Relaxed structures from a DFT study of an O vacancy in a stack of monoclinic ZrO2(010) between TiN(001) electrodes with 5.5 more O per nm²

They can include metastable forms and reference structures, such as a clean host or a free molecule. Learned potentials proposed many of the starting structures, and made any amorphous part.

A periodic cell (N60O123Ti60Zr56), relaxed in HSE06:
299
Lattice="10.6607 0 0 3.6445 10.1684 0 0.5174 -0.2549 30.6042" pbc="T T T"
Ti 4.974 3.703 0.011
Ti 7.509 5.2 0.049
Ti 3.352 6.208 0.026
N 11.208 2.321 0.146
Ti 5.828 7.713 0.057
Ti 12.178 8.601 0.07
Ti 8.29 9.274 0.12
N 6.134 9.88 0.127
N 8.944 0.487 0.226
N 4.836 1.345 0.175
N 7.226 3.066 0.191
N 3.05 3.983 0.219
N 9.578 4.797 0.231
N 5.405 5.659 0.212
N 11.947 6.462 0.162
N 3.677 8.211 0.204
N 7.885 7.261 0.251
N 10.224 8.97 0.261
Ti 9.903 6.779 0.388
Ti 11.323 2.168 2.148
N 0.375 0.127 2.229
Ti 8.997 0.59 2.244
N 6.881 0.967 2.204
Ti 4.795 1.435 2.206
N 2.733 1.805 2.192
N 9.26 2.635 2.195
Ti 7.18 3.03 2.248
N 5.108 3.516 2.164
N 11.657 4.337 2.167
N 7.502 5.184 2.232
N 3.374 6.08 2.186
N 5.759 7.759 2.196
N 12.284 8.584 2.208
N 8.15 9.423 2.181
Ti 6.059 9.973 2.234
Ti 3.033 3.82 2.257
Ti 9.587 4.625 2.305
Ti 5.378 5.593 2.295
Ti 12.045 6.449 2.312
N 9.909 6.857 2.264
Ti 7.772 7.296 2.34
Ti 3.723 8.277 2.255
Ti 10.232 9.118 2.325
N 4.8 1.384 4.334
Ti 2.739 1.784 4.343
N 11.346 2.216 4.325
N 7.196 3.077 4.335
Ti 5.125 3.519 4.325
N 3.059 3.915 4.337
Ti 11.669 4.327 4.302
Ti 7.516 5.211 4.334
Ti 3.365 6.071 4.301
Ti 9.902 6.871 4.339
Ti 5.767 7.742 4.315
Ti 12.262 8.568 4.34
Ti 8.154 9.405 4.287
N 6.063 9.864 4.341
Ti 0.324 0.115 4.391
N 8.947 0.534 4.356
Ti 6.892 0.941 4.361
Ti 9.271 2.653 4.352
N 9.587 4.749 4.352
N 5.444 5.629 4.361
N 11.968 6.441 4.363
N 7.827 7.307 4.394
N 3.684 8.178 4.358
N 10.213 8.998 4.378
Ti 8.931 0.591 6.431
Ti 4.804 1.327 6.449
N 2.748 1.793 6.433
Ti 7.218 3.059 6.397
N 5.139 3.506 6.446
Ti 3.044 3.898 6.418
Ti 9.608 4.689 6.397
Ti 5.408 5.665 6.416
Ti 12.017 6.426 6.402
Ti 7.803 7.346 6.433
Ti 3.702 8.147 6.431
Ti 10.169 9.018 6.429
N 0.326 0.124 6.506
N 6.87 0.965 6.5
Ti 11.333 2.232 6.465
N 9.275 2.631 6.493
N 11.671 4.318 6.488
N 7.521 5.178 6.458
N 3.377 6.04 6.482
N 9.906 6.849 6.476
N 5.741 7.755 6.504
N 12.278 8.585 6.5
N 8.128 9.432 6.459
Ti 6.081 9.859 6.471
N 4.843 1.504 8.395
N 11.376 2.195 8.447
N 3.128 3.872 8.414
N 9.588 4.711 8.445
N 5.464 5.612 8.419
N 11.97 6.476 8.415
N 5.908 9.889 8.433
N 7.21 3.066 8.496
N 7.885 7.282 8.506
N 10.198 8.95 8.461
N 8.902 0.59 8.585
Ti 5.13 3.526 8.562
Ti 9.975 6.662 8.646
N 3.66 8.134 8.567
Ti 0.285 0.214 8.692
Ti 6.92 1.056 8.666
Ti 7.464 5.175 8.705
Ti 12.257 8.503 8.667
Ti 5.654 7.786 8.781
Ti 11.763 4.236 8.932
Ti 3.338 5.997 8.906
Ti 2.935 1.572 9.035
Ti 9.312 2.728 9.013
Ti 8.371 9.102 9.062
O 3.793 0.304 10.229
O 2.095 5.106 10.318
O 5.094 3.427 10.531
O 10.652 3.553 10.456
O 7.507 5.089 10.511
O 10.176 6.236 10.515
O 6.053 8.105 10.507
O 12.002 8.617 10.549
O 10.701 0.574 10.604
O 6.778 0.854 10.576
O 4.286 6.121 10.592
O 2.473 2.416 10.659
O 8.973 8.566 10.772
O 8.528 2.546 10.934
Zr 8.761 0.311 11.462
Zr 3.537 4.426 11.552
Zr 9.143 4.637 11.551
Zr 11.531 2.146 11.931
Zr 6.402 2.512 11.851
Zr 10.604 7.588 11.975
Zr 7.885 9.768 11.975
Zr 5.233 7.208 12.125
O 4.865 1.293 12.79
O 9.103 6.278 12.832
O 10.021 1.11 12.948
O 3.667 6.062 12.936
O 12.052 8.858 13.039
O 7.461 1.111 13.143
O 2.275 3.563 13.054
O 10.344 3.624 13.097
O 4.99 3.681 13.13
O 7.662 3.698 13.098
O 2.126 0.966 13.153
O 4.172 8.561 13.173
O 6.754 8.593 13.153
O 9.408 8.809 13.247
O 11.649 6.317 13.319
O 6.387 6.165 13.401
Zr 3.581 2.278 14.134
Zr 13.31 7.384 14.087
Zr 8.922 2.327 14.164
Zr 8.039 7.28 14.219
Zr 6.225 4.531 14.62
Zr 11.581 4.62 14.571
Zr 5.362 9.611 14.579
Zr 10.761 9.694 14.624
O 3.453 0.553 15.28
O 8.737 0.635 15.385
O 7.9 5.639 15.401
O 2.536 5.695 15.363
O 2.134 3.189 15.683
O 4.781 3.181 15.667
O 7.459 3.163 15.73
O 10.145 3.225 15.659
O 3.904 8.285 15.687
O 6.569 8.276 15.741
O 9.257 8.263 15.722
O 11.909 8.311 15.7
O 0.778 0.602 15.986
O 6.08 0.608 16.003
O 10.577 5.683 16.023
O 5.245 5.655 16.051
Zr 3.545 4.589 16.745
Zr 8.91 4.564 16.795
Zr 8.032 9.655 16.756
Zr 13.376 9.665 16.756
Zr 6.182 2.281 17.218
Zr 11.532 2.287 17.192
Zr 5.317 7.364 17.212
Zr 10.657 7.375 17.21
O 4.471 1.197 17.921
O 9.829 1.209 17.927
O 3.61 6.286 17.929
O 8.963 6.283 17.941
O 2.302 3.66 18.255
O 4.971 3.661 18.334
O 7.636 3.658 18.283
O 10.311 3.668 18.318
O 6.781 8.744 18.269
O 12.114 8.743 18.253
O 4.114 8.754 18.337
O 9.445 8.753 18.347
O 1.813 1.197 18.654
O 7.139 1.193 18.663
O 6.276 6.287 18.685
O 11.604 6.288 18.691
Zr 3.523 2.273 19.367
Zr 8.86 2.263 19.37
Zr 8 7.358 19.38
Zr 13.329 7.363 19.375
Zr 6.239 4.569 19.822
Zr 11.567 4.567 19.818
Zr 5.387 9.64 19.811
Zr 10.711 9.648 19.826
O 3.451 0.557 20.532
O 8.784 0.551 20.532
O 2.635 5.631 20.521
O 7.965 5.628 20.519
O 10.115 3.179 20.843
O 2.129 3.182 20.948
O 4.792 3.18 20.871
O 3.93 8.246 20.88
O 9.267 8.249 20.889
O 6.591 8.258 20.944
O 11.922 8.258 20.946
O 7.455 3.186 20.967
O 0.758 0.543 21.252
O 6.121 0.551 21.279
O 5.289 5.635 21.316
O 10.645 5.621 21.332
Zr 3.588 4.568 21.976
Zr 8.9 4.553 22.001
Zr 8.036 9.637 21.987
Zr 13.368 9.624 21.988
Zr 11.502 2.246 22.385
Zr 6.19 2.283 22.426
Zr 10.639 7.352 22.438
Zr 5.325 7.365 22.459
O 4.499 1.174 23.142
O 8.908 6.296 23.114
O 9.797 1.171 23.174
O 3.563 6.266 23.176
O 10.332 3.636 23.483
O 2.317 3.673 23.506
O 7.668 3.667 23.542
O 4.086 8.733 23.534
O 6.757 8.728 23.474
O 9.427 8.744 23.537
O 12.089 8.706 23.481
O 4.99 3.647 23.558
O 1.825 1.205 23.811
O 7.17 1.232 23.87
O 6.25 6.269 23.936
O 11.503 6.283 24.044
Zr 3.553 2.228 24.606
Zr 8.897 2.296 24.628
Zr 7.961 7.338 24.601
Zr 13.274 7.326 24.636
Zr 11.72 4.46 24.951
Zr 5.298 9.704 25.029
Zr 10.675 9.697 24.97
Zr 6.253 4.535 25.102
O 3.356 0.543 25.72
O 7.98 5.659 25.775
O 8.664 0.683 25.854
O 13.164 5.648 25.923
O 10.24 3.43 26.011
O 2.218 3.112 26.147
O 4.815 3.106 26.09
O 9.207 8.237 26.09
O 3.816 8.282 26.058
O 11.854 8.402 26.138
O 6.48 8.302 26.185
O 11.266 0.689 26.314
O 7.476 3.191 26.316
O 5.894 0.472 26.361
O 5.172 5.586 26.452
Zr 7.899 9.572 27.211
Zr 3.605 4.401 27.342
Zr 8.921 4.576 27.317
Zr 13.352 9.684 27.264
Zr 6.137 2.065 27.596
O 10.376 5.952 27.603
Zr 5.111 7.314 27.568
Zr 11.571 2.275 27.688
Zr 10.613 7.837 27.702
O 4.422 1.053 28.376
O 4.26 8.959 28.442
O 9.975 3.268 28.581
O 2.042 3.807 28.644
O 2.062 0.879 28.727
O 7.396 0.989 28.73
O 10.22 0.967 28.707
O 5.237 3.505 28.701
O 3.901 5.994 28.681
O 12.313 8.46 28.691
O 9.11 8.742 28.701
O 6.551 7.611 28.826
O 7.821 4.915 28.856
Ti 0.735 -0.094 29.965
Ti 3.387 1.189 30.083
Ti 9.803 2.413 30.294
Ti 7.375 0.822 30.529
Ti 12.283 4.096 30.6

A periodic cell (N60O123Ti60Zr56), relaxed in HSE06:
299
Lattice="10.6607 0 0 3.6445 10.1684 0 0.5174 -0.2549 30.6042" pbc="T T T"
Ti 6.843 0.995 0.039
Ti 3.358 6.081 0.009
Ti 9.942 6.782 0.035
Ti 12.293 8.611 0.025
N 11.333 2.227 0.115
N 7.26 3.009 0.138
N 3.085 3.864 0.136
N 11.968 6.428 0.128
N 10.185 9.008 0.118
N 6.065 9.849 0.114
N 8.966 0.459 0.231
N 4.808 1.346 0.178
N 9.622 4.812 0.225
N 5.447 5.607 0.217
N 7.848 7.253 0.205
Ti 5.761 7.641 0.151
N 3.69 8.164 0.171
Ti 8.14 9.359 0.159
N 11.676 4.304 2.117
N 3.378 6.019 2.148
N 0.366 0.092 2.226
Ti 9.008 0.526 2.21
N 6.881 0.938 2.165
Ti 4.787 1.398 2.211
N 2.741 1.774 2.155
Ti 11.332 2.164 2.156
N 9.285 2.615 2.183
Ti 7.252 3.036 2.236
N 5.135 3.474 2.169
Ti 3.041 3.824 2.215
Ti 9.625 4.701 2.237
N 7.525 5.149 2.202
N 9.919 6.861 2.169
N 5.761 7.713 2.17
N 12.286 8.563 2.175
Ti 10.237 8.988 2.247
N 8.132 9.401 2.163
Ti 6.027 9.922 2.196
Ti 5.422 5.549 2.266
Ti 11.975 6.423 2.252
Ti 7.866 7.226 2.264
Ti 3.674 8.208 2.251
Ti 8.149 9.404 4.241
N 8.957 0.512 4.338
Ti 6.891 0.925 4.308
N 4.811 1.355 4.318
Ti 2.752 1.756 4.313
N 11.353 2.193 4.303
Ti 9.281 2.601 4.326
N 7.211 3.046 4.308
Ti 5.134 3.47 4.308
N 3.069 3.883 4.304
Ti 11.681 4.281 4.272
N 9.601 4.724 4.314
Ti 7.519 5.147 4.319
N 5.456 5.592 4.331
Ti 3.388 6.016 4.272
N 11.977 6.425 4.313
Ti 9.91 6.864 4.311
N 7.838 7.277 4.344
Ti 5.763 7.724 4.272
N 3.691 8.14 4.339
Ti 12.286 8.575 4.316
N 10.218 8.974 4.327
N 6.067 9.835 4.324
Ti 0.353 0.098 4.365
Ti 8.93 0.562 6.426
Ti 4.804 1.299 6.429
N 2.756 1.766 6.405
Ti 11.343 2.22 6.424
Ti 7.242 3.041 6.369
N 5.148 3.484 6.425
Ti 3.049 3.89 6.401
Ti 9.627 4.686 6.375
N 7.529 5.159 6.439
Ti 5.422 5.648 6.392
Ti 12.009 6.384 6.367
Ti 7.821 7.322 6.405
Ti 3.701 8.11 6.403
Ti 10.168 8.98 6.404
N 8.137 9.4 6.424
N 0.324 0.098 6.483
N 6.882 0.935 6.468
N 9.28 2.611 6.454
N 11.676 4.302 6.462
N 3.383 6.016 6.454
N 9.911 6.825 6.454
N 5.749 7.727 6.477
N 12.283 8.561 6.476
Ti 6.097 9.823 6.469
N 4.857 1.477 8.377
N 11.374 2.178 8.432
N 3.131 3.842 8.39
N 9.598 4.687 8.424
N 5.465 5.592 8.4
N 11.976 6.456 8.394
N 10.201 8.92 8.438
N 5.902 9.877 8.412
N 8.906 0.582 8.55
N 7.218 3.044 8.48
Ti 5.137 3.511 8.542
N 7.892 7.264 8.486
N 3.662 8.102 8.544
Ti 9.985 6.644 8.623
Ti 0.293 0.22 8.671
Ti 6.917 1.052 8.659
Ti 7.477 5.148 8.681
Ti 12.267 8.47 8.653
Ti 5.65 7.745 8.773
Ti 11.765 4.212 8.917
Ti 3.341 5.972 8.891
Ti 2.944 1.561 9.025
Ti 9.319 2.712 9.017
Ti 8.38 9.074 9.054
O 3.794 0.283 10.213
O 2.107 5.08 10.3
O 10.651 3.543 10.449
O 5.092 3.413 10.519
O 7.516 5.072 10.49
O 10.179 6.227 10.505
O 6.051 8.088 10.493
O 12.008 8.608 10.536
O 10.687 0.571 10.591
O 6.783 0.845 10.562
O 2.466 2.393 10.645
O 4.291 6.112 10.586
O 8.977 8.557 10.769
O 8.526 2.538 10.932
Zr 8.76 0.3 11.464
Zr 9.142 4.634 11.547
Zr 3.542 4.424 11.551
Zr 6.4 2.509 11.849
Zr 11.528 2.142 11.93
Zr 10.599 7.58 11.97
Zr 7.885 9.765 11.968
Zr 5.226 7.211 12.123
O 4.854 1.293 12.782
O 9.093 6.279 12.825
O 10.015 1.109 12.945
O 3.659 6.066 12.93
O 2.273 3.562 13.048
O 12.045 8.855 13.036
O 7.452 1.11 13.142
O 10.341 3.622 13.098
O 4.99 3.68 13.128
O 7.657 3.698 13.097
O 6.749 8.598 13.149
O 2.114 0.969 13.16
O 4.167 8.562 13.176
O 9.403 8.807 13.247
O 11.641 6.317 13.323
O 6.378 6.169 13.403
Zr 3.573 2.28 14.137
Zr 13.303 7.386 14.091
Zr 8.915 2.329 14.165
Zr 8.032 7.284 14.22
Zr 6.217 4.534 14.627
Zr 11.571 4.622 14.579
Zr 5.352 9.615 14.587
Zr 10.751 9.695 14.631
O 3.447 0.555 15.284
O 8.729 0.637 15.384
O 7.894 5.643 15.401
O 2.53 5.698 15.364
O 2.123 3.193 15.687
O 4.769 3.188 15.669
O 7.448 3.168 15.737
O 10.133 3.233 15.663
O 3.891 8.291 15.691
O 6.558 8.281 15.748
O 9.244 8.269 15.731
O 11.898 8.316 15.711
O 0.77 0.607 15.995
O 6.074 0.61 16.015
O 10.57 5.689 16.037
O 5.236 5.66 16.061
Zr 3.533 4.594 16.756
Zr 8.899 4.572 16.805
Zr 8.02 9.661 16.768
Zr 13.366 9.672 16.767
Zr 6.17 2.285 17.23
Zr 11.518 2.295 17.205
Zr 5.305 7.37 17.223
Zr 10.643 7.383 17.227
O 4.454 1.205 17.927
O 9.81 1.221 17.931
O 3.595 6.295 17.945
O 8.946 6.291 17.956
O 2.284 3.671 18.262
O 4.954 3.667 18.342
O 7.62 3.671 18.292
O 10.296 3.678 18.33
O 4.103 8.764 18.341
O 6.768 8.752 18.284
O 12.103 8.754 18.271
O 9.433 8.757 18.377
O 1.797 1.202 18.667
O 7.12 1.203 18.683
O 6.264 6.298 18.698
O 11.585 6.304 18.71
Zr 3.501 2.281 19.378
Zr 8.843 2.276 19.385
Zr 7.985 7.373 19.401
Zr 13.317 7.381 19.394
Zr 6.219 4.575 19.833
Zr 11.537 4.589 19.842
Zr 5.365 9.643 19.83
Zr 10.703 9.658 19.857
O 3.439 0.56 20.547
O 8.775 0.567 20.544
O 2.603 5.652 20.546
O 7.929 5.66 20.552
O 2.103 3.193 20.946
O 4.771 3.191 20.88
O 10.086 3.212 20.859
O 3.912 8.265 20.883
O 9.242 8.264 20.942
O 7.436 3.201 20.972
O 6.573 8.272 20.975
O 11.902 8.284 20.999
O 0.733 0.563 21.255
O 6.122 0.556 21.311
O 5.257 5.646 21.319
O 10.607 5.663 21.352
Zr 3.562 4.573 21.975
Zr 8.868 4.593 22.029
Zr 8.023 9.659 22.012
Zr 13.358 9.652 22.022
Zr 11.453 2.256 22.396
Zr 6.196 2.298 22.451
Zr 5.34 7.349 22.486
Zr 10.603 7.37 22.499
O 4.497 1.202 23.131
O 9.782 1.193 23.198
O 3.56 6.259 23.221
O 8.905 6.307 23.224
O 2.276 3.692 23.49
O 7.631 3.722 23.535
O 10.281 3.678 23.486
O 4.094 8.736 23.515
O 6.769 8.751 23.521
O 4.959 3.662 23.569
O 12.087 8.711 23.559
O 9.419 8.767 23.673
O 1.841 1.217 23.785
O 7.152 1.245 23.909
O 6.29 6.287 23.937
O 11.491 6.285 24.043
Zr 3.551 2.284 24.565
Zr 13.237 7.284 24.646
Zr 8.878 2.404 24.724
Zr 7.959 7.39 24.724
Zr 11.652 4.431 24.951
Zr 5.316 9.695 24.959
Zr 10.718 9.74 25.017
Zr 6.245 4.537 25.138
O 3.418 0.586 25.667
O 8.71 0.749 25.908
O 10.335 3.307 26.012
O 13.002 5.659 26.003
O 3.786 8.269 26.023
O 2.236 3.12 26.097
O 4.818 3.086 26.125
O 7.379 3.086 26.101
O 7.677 5.825 26.08
O 11.366 0.657 26.308
O 4.937 5.612 26.285
O 9.228 7.839 26.349
O 6.431 8.386 26.26
O 11.809 8.548 26.323
O 5.916 0.215 26.595
Zr 13.47 9.711 27.23
Zr 3.522 4.394 27.25
Zr 3.79 -0.135 27.482
Zr 6.307 2.086 27.547
Zr 5.004 7.257 27.498
Zr 11.46 2.364 27.607
Zr 8.332 6.616 27.904
Zr 10.603 8.712 28.052
O 4.421 1.489 28.392
O 4.451 8.942 28.405
O 2.223 0.823 28.65
O 2.018 3.793 28.6
O 7.316 0.644 28.706
O 10.328 0.917 28.702
O 10.052 3.215 28.71
O 5.685 3.554 28.73
O 3.911 5.902 28.661
O 10.268 6.787 28.696
O 6.552 7.23 28.731
O 12.552 8.549 28.748
O 8.62 8.862 28.712
O 8.101 4.925 28.828
Ti 0.915 -0.147 29.979
Ti 3.328 1.452 30.183
Ti 9.851 2.313 30.227
Ti 12.259 4.059 30.536
Ti 5.598 3.349 30.557
Ti 8.074 4.871 30.596

A periodic cell (N60O123Ti60Zr56), relaxed in HSE06:
299
Lattice="10.6607 0 0 3.6445 10.1684 0 0.5174 -0.2549 30.6042" pbc="T T T"
Ti 4.975 3.706 0.01
Ti 7.513 5.201 0.046
Ti 3.351 6.209 0.029
N 11.206 2.324 0.146
Ti 5.83 7.712 0.059
Ti 12.178 8.603 0.067
Ti 8.292 9.273 0.119
N 6.135 9.88 0.126
N 8.945 0.489 0.225
N 4.837 1.345 0.176
N 7.226 3.069 0.191
N 3.051 3.986 0.22
N 9.579 4.801 0.232
N 5.407 5.66 0.211
N 11.947 6.464 0.163
N 3.675 8.214 0.203
N 7.886 7.263 0.252
N 10.225 8.973 0.262
Ti 9.904 6.783 0.392
Ti 11.322 2.171 2.148
N 0.376 0.128 2.229
Ti 8.997 0.591 2.245
N 6.882 0.97 2.204
Ti 4.796 1.437 2.206
N 2.734 1.807 2.192
N 9.26 2.636 2.196
Ti 7.181 3.032 2.247
N 5.108 3.518 2.164
N 11.656 4.34 2.168
N 7.503 5.186 2.233
N 3.375 6.082 2.186
N 5.759 7.761 2.196
N 12.285 8.586 2.208
N 8.15 9.424 2.181
Ti 6.06 9.975 2.235
Ti 3.032 3.822 2.257
Ti 9.589 4.625 2.306
Ti 5.378 5.593 2.295
Ti 12.045 6.451 2.313
N 9.91 6.86 2.266
Ti 7.773 7.297 2.341
Ti 3.723 8.279 2.254
Ti 10.232 9.121 2.326
N 4.799 1.386 4.334
Ti 2.74 1.785 4.343
N 11.347 2.218 4.325
N 7.196 3.079 4.334
Ti 5.126 3.522 4.326
N 3.06 3.916 4.336
Ti 11.668 4.327 4.304
Ti 7.517 5.212 4.335
Ti 3.365 6.073 4.3
Ti 9.902 6.872 4.341
Ti 5.768 7.743 4.314
Ti 12.262 8.571 4.341
Ti 8.154 9.407 4.287
N 6.063 9.865 4.341
Ti 0.324 0.115 4.391
N 8.947 0.536 4.356
Ti 6.892 0.943 4.361
Ti 9.271 2.655 4.352
N 9.588 4.75 4.352
N 5.444 5.63 4.361
N 11.968 6.442 4.363
N 7.827 7.308 4.395
N 3.684 8.18 4.358
N 10.214 8.999 4.379
Ti 8.931 0.592 6.431
Ti 4.806 1.329 6.45
N 2.748 1.795 6.433
Ti 7.219 3.062 6.397
N 5.139 3.508 6.446
Ti 3.044 3.899 6.418
Ti 9.61 4.691 6.398
Ti 5.408 5.667 6.417
Ti 12.017 6.428 6.402
Ti 7.804 7.346 6.434
Ti 3.702 8.148 6.431
Ti 10.169 9.018 6.43
N 0.327 0.125 6.506
N 6.87 0.967 6.501
Ti 11.332 2.233 6.466
N 9.276 2.632 6.493
N 11.672 4.319 6.489
N 7.521 5.18 6.459
N 3.377 6.042 6.482
N 9.906 6.851 6.476
N 5.741 7.756 6.504
N 12.279 8.586 6.5
N 8.128 9.434 6.459
Ti 6.082 9.861 6.471
N 4.843 1.506 8.396
N 11.376 2.196 8.447
N 3.128 3.873 8.415
N 9.589 4.712 8.445
N 5.464 5.613 8.419
N 11.97 6.477 8.416
N 5.908 9.89 8.433
N 7.211 3.067 8.496
N 7.886 7.283 8.507
N 10.198 8.951 8.461
N 8.903 0.591 8.585
Ti 5.129 3.528 8.563
Ti 9.976 6.663 8.648
N 3.66 8.136 8.567
Ti 0.286 0.214 8.692
Ti 6.921 1.058 8.666
Ti 7.465 5.176 8.705
Ti 12.257 8.505 8.667
Ti 5.654 7.787 8.782
Ti 11.764 4.238 8.933
Ti 3.339 5.999 8.907
Ti 2.935 1.573 9.036
Ti 9.315 2.729 9.014
Ti 8.371 9.103 9.061
O 3.794 0.303 10.229
O 2.096 5.106 10.319
O 5.094 3.429 10.532
O 10.652 3.554 10.456
O 7.509 5.09 10.511
O 10.177 6.237 10.516
O 6.053 8.106 10.508
O 10.7 0.575 10.604
O 6.779 0.855 10.576
O 4.286 6.122 10.594
O 12.003 8.618 10.55
O 2.472 2.416 10.66
O 8.974 8.567 10.773
O 8.528 2.547 10.934
Zr 8.76 0.312 11.463
Zr 3.537 4.427 11.553
Zr 9.143 4.637 11.552
Zr 11.531 2.146 11.933
Zr 6.401 2.512 11.852
Zr 10.604 7.588 11.976
Zr 7.885 9.767 11.975
Zr 5.233 7.209 12.126
O 4.865 1.292 12.791
O 9.103 6.278 12.833
O 10.021 1.11 12.949
O 3.667 6.062 12.938
O 12.052 8.858 13.04
O 7.461 1.111 13.143
O 2.275 3.563 13.055
O 10.344 3.624 13.098
O 4.99 3.68 13.132
O 7.662 3.698 13.099
O 2.125 0.966 13.154
O 4.172 8.561 13.174
O 6.754 8.593 13.154
O 9.408 8.809 13.248
O 11.65 6.317 13.319
O 6.387 6.165 13.402
Zr 3.581 2.277 14.135
Zr 13.31 7.384 14.088
Zr 8.922 2.327 14.164
Zr 8.038 7.28 14.22
Zr 6.225 4.531 14.621
Zr 11.581 4.62 14.571
Zr 5.361 9.611 14.58
Zr 10.761 9.694 14.625
O 3.453 0.552 15.281
O 8.736 0.635 15.386
O 7.9 5.639 15.402
O 2.536 5.695 15.364
O 2.134 3.189 15.684
O 4.78 3.181 15.668
O 7.459 3.163 15.731
O 10.145 3.225 15.66
O 3.903 8.285 15.688
O 6.569 8.276 15.741
O 9.257 8.263 15.722
O 11.909 8.31 15.701
O 0.777 0.602 15.986
O 6.079 0.608 16.003
O 10.576 5.683 16.023
O 5.244 5.655 16.051
Zr 3.545 4.588 16.745
Zr 8.91 4.563 16.795
Zr 8.032 9.654 16.757
Zr 13.376 9.665 16.757
Zr 6.182 2.281 17.219
Zr 11.531 2.287 17.192
Zr 5.317 7.364 17.212
Zr 10.657 7.374 17.21
O 4.471 1.197 17.922
O 9.829 1.208 17.928
O 3.61 6.286 17.93
O 8.963 6.283 17.941
O 2.301 3.66 18.256
O 4.971 3.66 18.334
O 7.636 3.658 18.284
O 10.311 3.667 18.318
O 6.781 8.744 18.27
O 12.114 8.742 18.253
O 4.114 8.753 18.338
O 9.444 8.753 18.347
O 1.813 1.196 18.653
O 7.139 1.192 18.662
O 6.276 6.286 18.685
O 11.604 6.287 18.69
Zr 3.522 2.273 19.367
Zr 8.86 2.262 19.37
Zr 8 7.357 19.38
Zr 13.328 7.362 19.375
Zr 6.238 4.568 19.822
Zr 11.567 4.567 19.818
Zr 5.386 9.64 19.811
Zr 10.71 9.648 19.826
O 3.45 0.557 20.532
O 8.783 0.55 20.533
O 2.634 5.63 20.522
O 7.964 5.628 20.52
O 10.114 3.177 20.844
O 2.129 3.181 20.95
O 4.791 3.179 20.871
O 3.93 8.246 20.88
O 9.267 8.248 20.888
O 6.59 8.258 20.944
O 11.921 8.257 20.945
O 7.455 3.185 20.967
O 0.757 0.543 21.252
O 6.119 0.551 21.278
O 5.288 5.634 21.315
O 10.643 5.62 21.331
Zr 3.587 4.567 21.977
Zr 8.9 4.551 22
Zr 8.035 9.636 21.986
Zr 13.368 9.623 21.987
Zr 11.502 2.246 22.386
Zr 6.188 2.283 22.425
Zr 10.639 7.351 22.437
Zr 5.324 7.364 22.457
O 4.498 1.172 23.143
O 8.908 6.294 23.113
O 9.797 1.17 23.173
O 3.563 6.265 23.174
O 10.331 3.636 23.482
O 2.315 3.673 23.509
O 7.666 3.665 23.541
O 4.086 8.731 23.534
O 6.756 8.726 23.474
O 9.426 8.742 23.535
O 12.089 8.706 23.479
O 4.988 3.646 23.558
O 1.824 1.203 23.812
O 7.168 1.23 23.868
O 6.248 6.267 23.935
O 11.504 6.283 24.043
Zr 3.55 2.226 24.607
Zr 8.896 2.293 24.625
Zr 7.96 7.335 24.598
Zr 13.276 7.325 24.633
Zr 11.717 4.461 24.955
Zr 5.298 9.702 25.03
Zr 10.674 9.695 24.967
Zr 6.251 4.533 25.1
O 3.355 0.541 25.723
O 7.977 5.655 25.771
O 8.663 0.681 25.853
O 13.168 5.647 25.92
O 10.237 3.417 26.008
O 2.216 3.113 26.149
O 4.813 3.104 26.089
O 9.208 8.232 26.085
O 3.816 8.28 26.059
O 11.855 8.4 26.133
O 6.481 8.299 26.184
O 11.266 0.686 26.316
O 7.474 3.188 26.317
O 5.893 0.468 26.359
O 5.174 5.585 26.453
Zr 7.902 9.563 27.211
Zr 3.606 4.403 27.341
Zr 8.92 4.567 27.308
Zr 13.35 9.683 27.264
Zr 6.134 2.06 27.594
O 10.39 5.935 27.55
Zr 5.11 7.314 27.569
Zr 11.57 2.273 27.686
Zr 10.616 7.821 27.688
O 4.424 1.043 28.378
O 4.258 8.96 28.442
O 9.977 3.269 28.581
O 2.041 3.81 28.646
O 2.061 0.882 28.728
O 7.397 0.993 28.73
O 10.217 0.968 28.706
O 5.237 3.501 28.701
O 3.902 5.994 28.68
O 12.308 8.455 28.688
O 9.119 8.728 28.696
O 6.551 7.615 28.825
O 7.832 4.926 28.855
Ti 0.736 -0.095 29.965
Ti 3.39 1.186 30.083
Ti 9.803 2.409 30.291
Ti 7.373 0.822 30.529
Ti 12.283 4.095 30.593
